Relaxed surfaces of Ta7Mo2Ga3 (P42/mmc)

Miller indices refer to the conventional cell with roughly a = 5.1 Å, c = 15.2 Å. A slab's termination, or an adsorbate's site, needn't be the most stable one. Unless it was free, the lattice is the bulk crystal's, which may come from another functional.

A (100) slab (12 Ga, 8 Mo and 28 Ta atoms), relaxed in r2SCAN with the first 24 atoms held:
48
Lattice="5.1251 0 0 0 15.2506 0 0 0 23.8685" pbc="T T F"
Ta 2.563 2.538 10.008
Ta 2.563 7.625 10.012
Ta 2.563 12.712 10.008
Ga 2.563 0 11.293
Mo 0 1.21 11.293
Ta 0 3.813 11.293
Ga 2.563 5.082 11.293
Mo 0 6.415 11.293
Mo 0 8.835 11.293
Ga 2.563 10.169 11.293
Ta 0 11.438 11.293
Mo 0 14.041 11.293
Ta 2.563 2.538 12.579
Ta 2.563 7.625 12.575
Ta 2.563 12.712 12.579
Ta 1.282 0 13.856
Ta 3.843 0 13.856
Ga 0 2.544 13.856
Ta 1.285 5.087 13.856
Ta 3.84 5.087 13.856
Ga 0 7.625 13.856
Ta 1.285 10.164 13.856
Ta 3.84 10.164 13.856
Ga 0 12.707 13.856
Ta 2.563 2.463 7.546
Ta 2.563 12.787 7.546
Ta 2.563 7.625 7.556
Ga 0 2.537 8.709
Ga 0 7.625 8.72
Ga 0 12.714 8.709
Ta 1.304 0 8.815
Ta 3.821 0 8.815
Ta 1.307 5.079 8.814
Ta 3.818 5.079 8.814
Ta 1.307 10.172 8.814
Ta 3.818 10.172 8.814
Ta 2.563 2.532 15.304
Ta 2.563 7.625 15.316
Ta 2.563 12.718 15.304
Mo 0 1.238 16.173
Mo 0 6.435 16.207
Mo 0 8.815 16.207
Mo 0 14.012 16.173
Ta 0 3.773 16.302
Ta 0 11.477 16.302
Ga 2.563 0 16.428
Ga 2.563 5.088 16.404
Ga 2.563 10.163 16.404

A (100) slab (24 Ga, 16 Mo and 56 Ta atoms), relaxed in r2SCAN with the first 42 atoms held:
96
Lattice="10.2502 0 0 0 15.2506 0 0 0 25.154" pbc="T T F"
Ga 2.563 0 11.293
Ga 7.688 0 11.293
Mo 0 1.21 11.293
Mo 5.125 1.21 11.293
Ta 0 3.813 11.293
Ta 5.125 3.813 11.293
Ga 2.563 5.082 11.293
Ga 7.688 5.082 11.293
Mo 0 6.415 11.293
Mo 5.125 6.415 11.293
Mo 0 8.835 11.293
Mo 5.125 8.835 11.293
Ga 2.563 10.169 11.293
Ga 7.688 10.169 11.293
Ta 0 11.438 11.293
Ta 5.125 11.438 11.293
Mo 0 14.041 11.293
Mo 5.125 14.041 11.293
Ta 2.563 2.538 12.579
Ta 7.688 2.538 12.579
Ta 2.563 7.625 12.575
Ta 7.688 7.625 12.575
Ta 2.563 12.712 12.579
Ta 7.688 12.712 12.579
Ta 1.282 0 13.856
Ta 3.843 0 13.856
Ta 6.407 0 13.856
Ta 8.969 0 13.856
Ga 0 2.544 13.856
Ga 5.125 2.544 13.856
Ta 1.285 5.087 13.856
Ta 3.84 5.087 13.856
Ta 6.411 5.087 13.856
Ta 8.965 5.087 13.856
Ga 0 7.625 13.856
Ga 5.125 7.625 13.856
Ta 1.285 10.164 13.856
Ta 3.84 10.164 13.856
Ta 6.411 10.164 13.856
Ta 8.965 10.164 13.856
Ga 0 12.707 13.856
Ga 5.125 12.707 13.856
Ta 7.688 7.67 7.534
Ta 2.563 7.8 7.531
Ta 2.563 12.619 7.525
Ga 0.004 7.642 8.712
Ga 5.121 7.642 8.712
Ga 0.014 12.701 8.703
Ga 5.111 12.701 8.703
Ga 0.008 2.536 8.757
Ga 5.117 2.536 8.757
Ta 1.314 5.13 8.836
Ta 3.811 5.13 8.836
Ta 6.436 5.133 8.839
Ta 8.94 5.133 8.839
Ta 1.3 10.182 8.818
Ta 3.825 10.182 8.818
Ta 1.316 15.198 8.834
Ta 3.809 15.198 8.834
Ta 6.401 0.016 8.911
Ta 8.975 0.016 8.911
Ta 6.438 10.128 8.858
Ta 8.938 10.128 8.858
Ta 2.563 2.568 9.8
Ta 7.688 2.561 9.796
Ta 7.688 12.745 9.811
Ta 2.563 7.607 9.99
Ta 7.688 7.618 10.005
Ta 2.563 12.732 10.003
Ta 7.688 12.748 15.145
Ta 2.563 2.493 15.155
Ta 7.688 2.542 15.182
Ta 2.563 7.567 15.341
Ta 7.688 7.653 15.321
Ta 2.563 12.684 15.324
Mo 0.013 6.434 16.22
Mo 5.112 6.434 16.22
Mo 0.014 8.816 16.209
Mo 5.111 8.816 16.209
Mo 5.212 13.992 16.244
Mo 10.163 13.992 16.244
Mo 0.159 1.269 16.301
Mo 4.966 1.269 16.301
Ta 5.179 11.496 16.335
Ta 10.196 11.496 16.335
Ta 5.203 3.759 16.389
Ta 10.172 3.759 16.389
Ga 2.563 10.148 16.415
Ga 7.688 0.067 16.51
Ga 2.563 5.002 16.492
Ga 7.688 5.13 16.487
Ga 7.688 10.194 16.48
Ga 2.563 15.154 16.486
Ta 2.563 2.395 17.61
Ta 7.688 2.661 17.64
Ta 7.688 12.733 17.623

A (001) slab (12 Ga, 8 Mo and 28 Ta atoms), relaxed in r2SCAN:
48
Lattice="7.248 0 0 0 7.248 0 0 0 30.1506" pbc="T T F"
Ta 0 0 7.586
Ga 1.829 1.829 8.694
Ga 5.419 5.419 8.694
Ta 4.606 0.865 8.864
Ta 6.383 2.642 8.864
Ta 0.865 4.606 8.864
Ta 2.642 6.383 8.864
Mo 3.624 3.624 9.926
Mo 0 0 9.993
Ta 2.731 0.913 11.255
Ga 5.442 1.806 11.315
Ta 0.913 2.731 11.255
Ta 6.335 4.517 11.255
Ga 1.806 5.442 11.315
Ta 4.517 6.335 11.255
Mo 3.624 3.624 12.402
Mo 0 0 12.551
Ta 4.527 0.903 13.796
Ga 1.815 1.815 13.793
Ta 6.345 2.721 13.796
Ta 0.903 4.527 13.796
Ga 5.433 5.433 13.793
Ta 2.721 6.345 13.796
Ta 0 0 15.099
Ta 3.624 3.624 15.052
Ta 2.721 0.903 16.355
Ga 5.439 1.809 16.358
Ta 0.903 2.721 16.355
Ta 6.345 4.527 16.355
Ga 1.809 5.439 16.358
Ta 4.527 6.345 16.355
Mo 3.624 3.624 17.6
Mo 0 0 17.748
Ga 1.818 1.818 18.836
Ga 5.43 5.43 18.836
Ta 4.537 0.893 18.896
Ta 6.355 2.711 18.896
Ta 0.893 4.537 18.896
Ta 2.711 6.355 18.896
Mo 0 0 20.225
Mo 3.624 3.624 20.158
Ta 2.759 0.982 21.287
Ta 0.982 2.759 21.287
Ta 6.266 4.489 21.287
Ta 4.489 6.266 21.287
Ga 5.453 1.795 21.457
Ga 1.795 5.453 21.457
Ta 3.624 3.624 22.564

A (213) slab (30 Ga, 20 Mo and 70 Ta atoms), relaxed in r2SCAN:
120
Lattice="11.46 0 0 -2.292 16.729 0 0 0 24.3527" pbc="T T F"
Ta 6.875 4.606 7.747
Ta 0.323 5.913 7.698
Ta 7.174 11.36 7.725
Ta 4.899 0.234 7.765
Mo 9.181 15.822 7.826
Mo 2.177 10.144 7.873
Ta 9.402 3.171 8.042
Ta 4.822 8.754 8.046
Ta 6.187 14.127 8.011
Ta 0.237 14.394 8.001
Ga 3.41 14.351 8.042
Ga 9.015 0.399 8.064
Ta 3.873 3.026 8.059
Ga 1.128 3.232 8.089
Ga 4.439 5.982 8.068
Ta -0.765 8.61 8.065
Ga 7.949 8.738 8.055
Ga -0.179 11.56 8.063
Ta 2.412 0.612 8.6
Ta 9.29 6.128 8.556
Ta 4.714 11.722 8.598
Ta 9.069 13.407 8.61
Mo 6.811 2.256 8.69
Mo 2.213 7.878 8.66
Ta 0.034 1.152 9.563
Ta 2.237 5.386 9.621
Ta 6.903 6.729 9.614
Mo 9.069 10.894 9.584
Ta 2.314 12.282 9.56
Mo 4.53 16.614 9.586
Ta 5.149 4.148 10.044
Ta 10.833 4.2 9.998
Ta 0.564 9.738 10.04
Ta 6.238 9.756 10.013
Ta 1.667 15.348 9.972
Ta 7.438 15.315 10.008
Ga 4.571 1.398 10.213
Ga 8.011 4.219 10.233
Ga -0.019 6.973 10.197
Ga 3.428 9.804 10.243
Ga 6.872 12.537 10.19
Ga -1.15 15.377 10.22
Ta 9.19 1.698 10.607
Mo 2.372 3.018 10.62
Ta 4.581 7.272 10.605
Mo 9.221 8.647 10.573
Ta 0 12.829 10.567
Ta 4.642 14.18 10.558
Mo 2.254 0.764 11.627
Ta 9.128 6.313 11.641
Mo 4.563 11.851 11.639
Ta 9.169 13.234 11.648
Ta 6.868 2.076 11.653
Ta 2.283 7.682 11.671
Ga 0 2.355 12.176
Ta 0.609 5.088 12.167
Ga 3.433 5.15 12.192
Ta 6.249 5.201 12.202
Ga 6.857 7.937 12.201
Ga -1.146 10.72 12.176
Ta 7.498 10.656 12.158
Ta 1.67 10.783 12.195
Ga 2.311 13.502 12.152
Ta 2.919 16.239 12.151
Ga 5.735 16.289 12.161
Ta 8.559 16.352 12.185
Ta 4.592 2.635 12.7
Mo 9.206 3.946 12.726
Ta 0 8.206 12.705
Mo 4.605 9.588 12.714
Ta 6.885 13.757 12.682
Ta 0.04 15.127 12.712
Mo 9.088 1.693 13.733
Ta 2.27 3.012 13.746
Ta 4.587 14.167 13.747
Ta 4.527 7.26 13.794
Ta 9.168 8.61 13.785
Mo -0.053 12.792 13.78
Ga 3.449 0.491 14.12
Ga 6.889 3.312 14.139
Ga 10.318 6.062 14.133
Ga 5.74 11.635 14.11
Ga 2.296 8.903 14.163
Ga 9.187 14.467 14.155
Ta 6.311 0.563 14.309
Ta 1.73 6.125 14.345
Ta 2.93 11.683 14.34
Ta 8.604 11.701 14.313
Ta 0.627 0.51 14.355
Ta 7.501 6.091 14.38
Ta 2.265 14.71 14.739
Ta 6.931 16.054 14.731
Ta -0.034 3.558 14.79
Mo 4.638 4.825 14.767
Ta 6.855 9.157 14.793
Mo 0.099 10.546 14.769
Mo 4.649 2.454 15.663
Ta 0.099 8.032 15.743
Mo 6.955 13.562 15.693
Ta 9.048 4.099 15.753
Ta 4.454 9.717 15.755
Ta -0.122 15.312 15.797
Ta 2.058 1.539 16.311
Ga 10.332 1.478 16.263
Ta 7.587 1.684 16.294
Ga 2.445 4.311 16.289
Ga 5.758 7.088 16.311
Ta 2.981 7.313 16.342
Ga 9.347 9.879 16.29
Ga 1.219 12.702 16.298
Ta 4.346 12.685 16.307
Ta -1.527 12.829 16.288
Ga 4.729 15.457 16.284
Ta 8.931 7.045 16.352
Mo -0.013 5.617 16.527
Mo 6.991 11.295 16.48
Ta 4.585 0.104 16.605
Ta 6.561 4.477 16.588
Ta 1.994 10.08 16.628
Ta 8.845 15.527 16.654

A (110) slab (18 Ga, 12 Mo and 42 Ta atoms), relaxed in r2SCAN with the first 24 atoms held:
72
Lattice="7.248 0 0 0 15.2506 0 0 0 24.8657" pbc="T T F"
Ta 2.718 0 11.074
Ta 4.527 2.538 11.077
Ta 2.721 5.087 11.077
Ta 4.53 7.625 11.074
Ta 2.721 10.164 11.077
Ta 4.527 12.712 11.077
Mo 0 1.21 11.98
Ta 0 3.813 11.98
Mo 0 6.415 11.98
Mo 0 8.835 11.98
Ta 0 11.438 11.98
Mo 0 14.041 11.98
Ta 4.53 0 12.885
Ta 2.721 2.538 12.883
Ta 4.527 5.087 12.883
Ta 2.718 7.625 12.885
Ta 4.527 10.164 12.883
Ta 2.721 12.712 12.883
Ga 1.812 0 13.792
Ga 5.436 2.544 13.792
Ga 1.812 5.082 13.792
Ga 5.436 7.625 13.792
Ga 1.812 10.169 13.792
Ga 5.436 12.707 13.792
Ta 5.924 0 7.582
Ta 1.261 2.379 7.571
Ta 5.987 5.246 7.571
Ta 1.324 7.625 7.582
Ta 5.987 10.004 7.571
Ta 1.261 12.872 7.571
Ta 3.624 3.813 8.539
Ta 3.624 11.438 8.539
Mo 3.569 1.228 8.617
Mo 3.679 6.397 8.617
Mo 3.679 8.854 8.617
Mo 3.569 14.022 8.617
Ta 6.373 2.582 9.042
Ta 0.875 5.043 9.042
Ta 0.875 10.207 9.042
Ta 6.373 12.669 9.042
Ta 0.809 0 9.127
Ta 6.439 7.625 9.127
Ga 1.748 2.534 10.247
Ga 5.5 5.091 10.247
Ga 5.5 10.16 10.247
Ga 1.748 12.716 10.247
Ga 5.475 0 10.25
Ga 1.773 7.625 10.25
Ta 6.432 0 14.632
Ta 0.821 2.543 14.65
Ta 6.427 5.082 14.65
Ta 0.816 7.625 14.632
Ta 6.427 10.168 14.65
Ta 0.821 12.708 14.65
Mo 3.634 1.224 15.607
Mo 3.614 6.401 15.607
Mo 3.614 8.85 15.607
Mo 3.634 14.026 15.607
Ta 3.624 3.813 15.66
Ta 3.624 11.438 15.66
Ta 1.079 0 16.466
Ta 6.185 2.548 16.478
Ta 1.063 5.078 16.478
Ta 6.169 7.625 16.466
Ta 1.063 10.173 16.478
Ta 6.185 12.703 16.478
Ga 5.54 0 17.168
Ga 1.705 2.527 17.196
Ga 5.543 5.099 17.196
Ga 1.708 7.625 17.168
Ga 5.543 10.152 17.196
Ga 1.705 12.724 17.196

A (101) slab (18 Ga, 12 Mo and 42 Ta atoms), relaxed in r2SCAN with the first 30 atoms held:
72
Lattice="5.1251 0 0 0 16.0887 0 0 0 29.4739" pbc="T T F"
Ga 2.563 8.006 11.903
Ga 0 16.051 11.903
Ta 2.563 5.187 12.308
Ta 0 9.209 12.308
Ta 1.285 2.373 12.714
Ta 3.84 2.373 12.714
Mo 0 11.677 13.137
Ta 2.563 15.639 13.112
Ga 0 4.779 13.522
Ga 2.563 12.823 13.522
Ta 2.563 10.008 13.932
Mo 0 13.97 13.908
Ta 1.285 7.185 14.331
Ta 3.84 7.185 14.331
Ta 0 0.349 14.737
Ta 2.563 4.371 14.736
Ga 2.563 1.552 15.141
Ga 0 9.596 15.141
Ta 2.563 14.82 15.549
Mo 0 2.816 15.566
Ta 1.282 12.007 15.951
Ta 3.843 12.007 15.951
Mo 0 5.11 16.337
Ta 2.563 9.194 16.353
Ga 2.563 6.374 16.762
Ga 0 14.418 16.762
Ta 2.563 3.555 17.166
Ta 0 7.577 17.166
Ta 1.285 0.74 17.572
Ta 3.84 0.74 17.572
Ta 2.563 6.932 7.569
Ta 1.335 4.093 8.03
Ta 3.79 4.093 8.03
Ta 2.563 1.443 8.222
Mo 0 13.263 8.581
Ga 2.563 14.485 8.582
Ga 0 6.467 8.688
Ta 2.563 11.763 9.029
Mo 0 15.486 9.243
Ta 1.314 8.785 9.545
Ta 3.811 8.785 9.545
Ta 0 1.976 9.645
Ta 2.563 6.017 9.87
Ga 0 11.205 10.319
Ga 2.563 3.169 10.357
Ta 2.563 0.348 10.583
Mo 0 4.434 10.72
Ta 1.285 13.618 11.081
Ta 3.84 13.618 11.081
Ta 2.563 10.833 11.43
Mo 0 6.775 11.468
Mo 0 10.004 17.992
Ta 2.563 13.98 18.033
Ga 0 3.182 18.272
Ga 2.563 11.217 18.311
Mo 0 12.409 18.703
Ta 2.563 8.386 18.817
Ta 1.285 5.533 19.184
Ta 3.84 5.533 19.184
Ta 0 14.752 19.647
Ta 2.563 2.636 19.705
Ga 0 7.939 19.942
Ga 2.563 15.939 20.028
Mo 0 1.269 20.138
Ta 2.563 12.993 20.509
Ta 1.318 10.351 20.65
Ta 3.807 10.351 20.65
Mo 0 3.624 20.945
Ta 2.563 7.405 21.199
Ga 0 12.642 21.428
Ga 2.563 4.657 21.61
Ta 0 5.924 21.809

A (112) slab (24 Ga, 16 Mo and 56 Ta atoms), relaxed in r2SCAN with the first 36 atoms held:
96
Lattice="7.248 0 0 0 16.8853 0 0 0 27.4426" pbc="T T F"
Ta 0.903 7.236 11.26
Ta 2.721 15.679 11.26
Ta 4.53 4.165 11.81
Ta 6.342 12.607 11.81
Mo 0 2.683 12.109
Ga 5.436 6.851 12.084
Mo 3.624 11.126 12.109
Ga 5.436 15.294 12.084
Ta 4.527 1.096 12.354
Ta 6.345 9.538 12.354
Ta 2.721 6.456 12.902
Ta 0.903 14.899 12.902
Mo 0 4.869 13.148
Mo 3.624 13.311 13.148
Ga 1.812 0.701 13.173
Ga 1.812 9.143 13.173
Ta 2.718 3.387 13.446
Ta 0.906 11.83 13.446
Ta 6.345 0.315 13.996
Ta 4.527 8.758 13.996
Ga 5.436 2.998 14.265
Ta 0 7.219 14.265
Ga 5.436 11.441 14.265
Ta 3.624 15.662 14.265
Ta 4.527 5.681 14.534
Ta 6.345 14.124 14.534
Ta 0.906 2.609 15.083
Ta 2.718 11.052 15.083
Mo 3.624 1.128 15.382
Ga 1.812 5.295 15.357
Mo 0 9.57 15.382
Ga 1.812 13.738 15.357
Ta 2.721 7.983 15.627
Ta 0.903 16.425 15.627
Ta 6.345 4.901 16.175
Ta 4.527 13.343 16.175
Ta 5.954 3.433 7.609
Ta 4.918 11.876 7.609
Ta 3.795 1.692 7.926
Ga 5.338 6.121 7.926
Ta 7.077 10.135 7.926
Ga 5.534 14.563 7.926
Ta 6.461 0.666 8.034
Ta 4.411 9.108 8.034
Ta 1.167 5.761 8.636
Ta 2.457 14.203 8.636
Ga 1.833 8.426 8.896
Ga 1.791 16.869 8.896
Ta 0.82 2.763 9.049
Mo 3.646 4.064 8.983
Ta 2.804 11.205 9.049
Mo 7.226 12.506 8.983
Ta 6.256 8.056 9.611
Ta 4.616 16.499 9.611
Mo 3.55 6.39 9.902
Mo 0.074 14.833 9.902
Ga 5.467 2.269 10.035
Ga 5.405 10.711 10.035
Ta 6.444 4.911 10.141
Ta 4.428 13.354 10.141
Ta 2.729 1.907 10.682
Ta 0.895 10.35 10.682
Ta 7.217 0.337 10.946
Ta 3.655 8.779 10.946
Ga 1.817 4.536 11.076
Ga 1.807 12.979 11.076
Ga 5.446 7.597 16.387
Ga 5.426 16.039 16.387
Mo 3.573 3.33 16.476
Mo 0.051 11.773 16.476
Ta 6.34 1.81 16.74
Ta 4.532 10.253 16.74
Ta 0.814 7.216 17.327
Ta 2.81 15.658 17.327
Ga 1.841 1.424 17.383
Ga 1.783 9.867 17.383
Ta 3.673 5.707 17.556
Ta 7.199 14.149 17.556
Ta 0.972 4.062 17.817
Ta 2.652 12.505 17.817
Ta 4.444 0.957 18.385
Ta 6.428 9.4 18.385
Mo 3.641 8.174 18.511
Mo 7.231 16.616 18.511
Ga 5.402 3.713 18.551
Ga 5.47 12.156 18.551
Ta 6.116 6.387 18.861
Ta 4.756 14.83 18.861
Mo 0.149 1.989 19.404
Ta 2.813 3.039 19.367
Mo 3.475 10.431 19.404
Ta 0.811 11.481 19.367
Ga 1.86 5.974 19.576
Ga 1.764 14.416 19.576
Ta 2.323 0.21 19.785
Ta 1.301 8.653 19.785

A (210) slab (30 Ga, 20 Mo and 70 Ta atoms), relaxed in r2SCAN with the first 48 atoms held:
120
Lattice="11.46 0 0 0 15.2506 0 0 0 25.7906" pbc="T T F"
Ga 6.876 0 10.892
Ga 6.876 5.082 10.892
Ga 6.876 10.169 10.892
Ta 0 0 11.465
Ta 0.004 5.087 11.463
Ta 0.004 10.164 11.463
Mo 4.584 1.21 12.038
Ta 1.717 2.538 12.034
Ta 7.451 2.538 12.042
Ga 10.314 2.544 12.038
Ta 4.584 3.813 12.038
Mo 4.584 6.415 12.038
Ta 1.719 7.625 12.037
Ta 7.449 7.625 12.038
Ga 10.314 7.625 12.038
Mo 4.584 8.835 12.038
Ta 4.584 11.438 12.038
Ta 1.717 12.712 12.034
Ta 7.451 12.712 12.042
Ga 10.314 12.707 12.038
Mo 4.584 14.041 12.038
Ta 9.168 0 12.611
Ta 9.164 5.087 12.613
Ta 9.164 10.164 12.613
Ga 2.292 0 13.184
Ga 2.292 5.082 13.184
Ga 2.292 10.169 13.184
Ta 6.876 0 13.757
Ta 6.88 5.087 13.755
Ta 6.88 10.164 13.755
Mo 0 1.21 14.33
Ta 2.867 2.538 14.334
Ga 5.73 2.544 14.33
Ta 8.593 2.538 14.326
Ta 0 3.813 14.33
Mo 0 6.415 14.33
Ta 2.865 7.625 14.33
Ga 5.73 7.625 14.33
Ta 8.595 7.625 14.329
Mo 0 8.835 14.33
Ta 0 11.438 14.33
Ta 2.867 12.712 14.334
Ga 5.73 12.707 14.33
Ta 8.593 12.712 14.326
Mo 0 14.041 14.33
Ta 4.584 0 14.903
Ta 4.58 5.087 14.905
Ta 4.58 10.164 14.905
Ta 4.896 2.385 7.511
Ga 7.856 2.54 7.48
Ta 4.862 7.625 7.519
Ga 7.829 7.625 7.455
Ga 7.856 12.711 7.48
Ta 4.896 12.866 7.511
Ta 10.48 2.434 7.629
Ta 2.341 3.766 7.615
Ta 2.341 11.484 7.615
Ta 10.48 12.817 7.629
Ta 10.447 7.625 7.663
Mo 2.291 1.331 7.767
Mo 2.238 6.451 7.773
Mo 2.238 8.799 7.773
Mo 2.291 13.92 7.767
Ta 7.199 0 8.172
Ta 7.173 5.103 8.154
Ta 7.173 10.148 8.154
Ga 0.004 0 8.601
Ga 11.422 5.07 8.571
Ga 11.422 10.181 8.571
Ta 4.673 0 9.115
Ta 4.652 5.071 9.061
Ta 4.652 10.18 9.061
Ta 0.628 2.535 9.632
Ta 0.628 12.716 9.632
Mo 9.223 1.24 9.697
Ta 6.266 2.575 9.686
Ta 9.194 3.826 9.724
Mo 9.161 6.383 9.704
Ta 0.599 7.625 9.662
Ta 6.25 7.625 9.683
Mo 9.161 8.867 9.704
Ta 9.194 11.425 9.724
Ta 6.266 12.676 9.686
Mo 9.223 14.011 9.697
Ga 3.488 2.546 9.877
Ga 3.48 7.625 9.889
Ga 3.488 12.704 9.877
Ta 2.321 0 10.339
Ta 2.299 5.087 10.302
Ta 2.299 10.164 10.302
Ga 9.178 0 15.338
Ga 9.173 5.083 15.351
Ga 9.173 10.167 15.351
Ta 2.295 5.088 16.049
Ta 2.295 10.162 16.049
Ta 2.306 0 16.063
Mo 6.911 1.199 16.431
Mo 6.911 14.051 16.431
Mo 6.951 6.36 16.477
Mo 6.951 8.891 16.477
Ga 1.187 2.528 16.61
Ta 6.945 3.771 16.571
Ga 1.211 7.625 16.621
Ta 6.945 11.48 16.571
Ga 1.187 12.722 16.61
Ta 4.185 2.555 16.669
Ta 4.217 7.625 16.674
Ta 4.185 12.696 16.669
Ta 9.744 2.524 16.793
Ta 9.805 7.625 16.767
Ta 9.744 12.727 16.793
Ta 11.288 0 17.019
Ta 11.287 5.079 17.034
Ta 11.287 10.171 17.034
Ga 4.714 0 17.567
Ga 4.741 5.104 17.577
Ga 4.741 10.146 17.577
Ta 8.84 0 18.012
Ta 8.874 5.193 18.013
Ta 8.874 10.058 18.013

A (113) slab (24 Ga, 16 Mo and 56 Ta atoms), relaxed in r2SCAN with the first 36 atoms held:
96
Lattice="7.248 0 0 3.624 18.7291 0 0 0 26.0024" pbc="T T F"
Ta 2.718 1.476 11.139
Mo 7.248 2.987 11.104
Ta 2.721 4.593 11.14
Ta 6.345 7.723 11.139
Ta 6.342 10.84 11.14
Ta 2.721 13.961 11.135
Ta 7.248 15.523 11.14
Ta 9.969 17.084 11.144
Mo 3.624 9.329 11.175
Ga 5.436 0.95 11.877
Ga 1.812 7.192 11.876
Ga 5.436 13.437 11.878
Ta 0.906 0.424 12.615
Ta 4.527 3.544 12.611
Ta 7.248 5.106 12.615
Ta 4.527 6.668 12.619
Ta 8.154 9.789 12.615
Mo 3.624 11.3 12.58
Ta 8.151 12.906 12.616
Ta 4.527 16.036 12.615
Mo 7.248 17.642 12.651
Ga 1.812 3.021 13.354
Ga 5.436 9.263 13.353
Ga 9.06 15.504 13.352
Mo 3.624 0.883 14.055
Ta 6.345 2.489 14.091
Ta 2.721 5.62 14.09
Mo 7.248 7.226 14.126
Ta 2.718 8.737 14.091
Ta 6.345 11.857 14.086
Ta 3.624 13.419 14.091
Ta 6.345 14.981 14.095
Ta 9.966 18.101 14.09
Ga 5.436 5.088 14.827
Ga 9.06 11.334 14.829
Ga 5.436 17.575 14.828
Ga 5.549 0.978 7.725
Ga 1.843 7.24 7.694
Ga 5.507 13.41 7.715
Ta 2.384 0.453 8.322
Ta 6.496 3.751 8.324
Ta 6.02 6.65 8.284
Ta 2.849 10.019 8.316
Ta 9.634 12.942 8.347
Ta 6.464 16.318 8.275
Ta 3.739 17.411 8.329
Mo 3.776 4.895 8.42
Mo 7.32 11.196 8.458
Ga 1.803 3.055 9.027
Ga 5.413 9.274 9.02
Ga 9.043 15.539 9.026
Ta 4.578 2.587 9.648
Ta 8.05 5.679 9.642
Mo 7.309 0.854 9.688
Ta 3.647 7.11 9.681
Ta 8.198 8.848 9.654
Ta 4.418 11.894 9.658
Mo 7.281 13.286 9.675
Ta 4.616 15.056 9.655
Ta 8.048 18.161 9.665
Ga 5.464 5.1 10.519
Ga 9.074 11.339 10.53
Ga 5.45 17.583 10.517
Ta 0.879 1.402 15.625
Ta 3.656 3.008 15.645
Ta 8.13 4.577 15.642
Ta 4.521 7.663 15.605
Mo 7.309 9.209 15.579
Ta 4.518 10.816 15.638
Ta 8.133 13.899 15.619
Mo 3.666 15.505 15.635
Ta 8.109 17.072 15.608
Ga 1.795 7.162 16.149
Ga 5.41 0.929 16.167
Ga 5.416 13.405 16.162
Ta 2.833 0.318 17.045
Mo 3.658 5.297 17.038
Ta 2.604 9.659 17.015
Ta 6.215 15.942 17.04
Mo 3.589 17.692 16.977
Ta 6.206 3.458 17.062
Ta 6.46 6.577 17.063
Ta 7.287 11.453 17.053
Ta 2.835 12.77 17.065
Ga 1.835 2.954 17.745
Ga 5.499 9.216 17.729
Ga 9.067 15.446 17.711
Mo 3.504 7.371 18.242
Ta 7.082 1.121 18.349
Ta 1.329 5.565 18.335
Mo 7.021 13.694 18.294
Ta 4.366 14.65 18.348
Ta 4.413 2.093 18.43
Ta 8.07 8.342 18.398
Ta 4.937 11.873 18.39
Ta 8.549 18.051 18.353

A (203) slab (30 Ga, 20 Mo and 70 Ta atoms), relaxed in r2SCAN with the first 33 atoms held:
120
Lattice="5.1251 0 0 0 34.1572 0 0 0 26.3428" pbc="T T F"
Mo 0 30.624 11.428
Ta 0 7.907 11.455
Mo 0 19.347 11.483
Ga 0 3.349 12.027
Ga 0 14.736 12.028
Ga 0 26.119 12.027
Mo 0 10.231 12.627
Mo 0 21.508 12.572
Ta 0 32.948 12.599
Ta 2.563 2.772 13.171
Ta 1.285 5.615 13.17
Ta 3.84 5.615 13.17
Ta 2.563 8.466 13.177
Ga 2.563 11.311 13.171
Ta 2.563 14.157 13.166
Ta 1.285 17.007 13.173
Ta 3.84 17.007 13.173
Ta 2.563 19.85 13.172
Ga 2.563 22.699 13.172
Ta 2.563 25.548 13.169
Ta 1.282 28.39 13.171
Ta 3.843 28.39 13.171
Ta 2.563 31.231 13.174
Ga 2.563 34.081 13.171
Mo 0 12.392 13.716
Ta 0 23.832 13.743
Mo 0 1.115 13.771
Ga 0 7.886 14.315
Ga 0 19.274 14.316
Ga 0 30.661 14.316
Mo 0 3.275 14.86
Ta 0 14.716 14.888
Mo 0 26.156 14.915
Ga 0 5.72 7.702
Ga 0 28.529 7.675
Ta 0 1.084 8.255
Mo 0 12.471 8.343
Mo 0 23.744 8.353
Ta 2.563 5.257 8.541
Ga 2.563 13.691 8.522
Ga 2.563 25.081 8.524
Ta 2.563 28.043 8.521
Ga 2.563 2.334 8.563
Ta 2.563 10.954 8.632
Ta 2.563 16.694 8.594
Ta 2.563 22.258 8.604
Ta 2.563 33.669 8.614
Ta 1.322 7.912 8.747
Ta 3.803 7.912 8.747
Ta 1.336 19.318 8.759
Ta 3.789 19.318 8.759
Ta 1.319 30.689 8.752
Ta 3.806 30.689 8.752
Mo 0 3.372 9.196
Ta 0 26.144 9.151
Mo 0 14.571 9.308
Ga 0 10.196 9.79
Ga 0 21.542 9.815
Ga 0 32.966 9.8
Ta 0 17.046 10.114
Mo 0 5.569 10.379
Mo 0 28.387 10.392
Ta 2.563 3.956 10.844
Ta 2.563 9.618 10.837
Ta 2.563 15.33 10.8
Ta 2.563 20.995 10.849
Ta 1.278 23.849 10.842
Ta 3.847 23.849 10.842
Ta 2.563 26.72 10.821
Ta 2.563 32.391 10.848
Ta 1.29 1.088 10.858
Ta 3.835 1.088 10.858
Ga 2.563 6.732 10.943
Ta 1.288 12.463 10.888
Ta 3.837 12.463 10.888
Ga 2.563 29.507 10.944
Ga 2.563 18.13 10.959
Ga 2.563 4.495 15.389
Ga 2.563 15.882 15.383
Ga 2.563 27.271 15.398
Ta 2.563 1.63 15.494
Ta 1.289 10.156 15.455
Ta 3.836 10.156 15.455
Ta 2.563 13.011 15.513
Ta 2.563 18.658 15.519
Ta 1.287 21.528 15.478
Ta 3.838 21.528 15.478
Ta 2.563 24.395 15.493
Ta 2.563 30.057 15.521
Ta 1.278 32.929 15.5
Ta 3.847 32.929 15.5
Ta 2.563 7.302 15.555
Mo 0 28.392 15.953
Ta 0 5.571 16.26
Mo 0 16.957 16.274
Ga 0 1.079 16.529
Ga 0 12.427 16.544
Ga 0 23.805 16.543
Mo 0 8.056 17.029
Mo 0 19.36 17.021
Ta 0 30.634 17.192
Ta 1.336 3.304 17.585
Ta 3.789 3.304 17.585
Ta 1.331 14.703 17.576
Ta 3.794 14.703 17.576
Ta 1.32 26.085 17.591
Ta 3.805 26.085 17.591
Ta 2.563 0.361 17.738
Ta 2.563 11.67 17.713
Ta 2.563 17.344 17.734
Ta 2.563 23.116 17.727
Ta 2.563 5.923 17.758
Ga 2.563 8.932 17.828
Ga 2.563 20.305 17.799
Ta 2.563 28.73 17.822
Ga 2.563 31.694 17.815
Mo 0 10.165 17.995
Mo 0 33.035 17.989
Ta 0 21.54 18.103
Ga 0 28.247 18.67
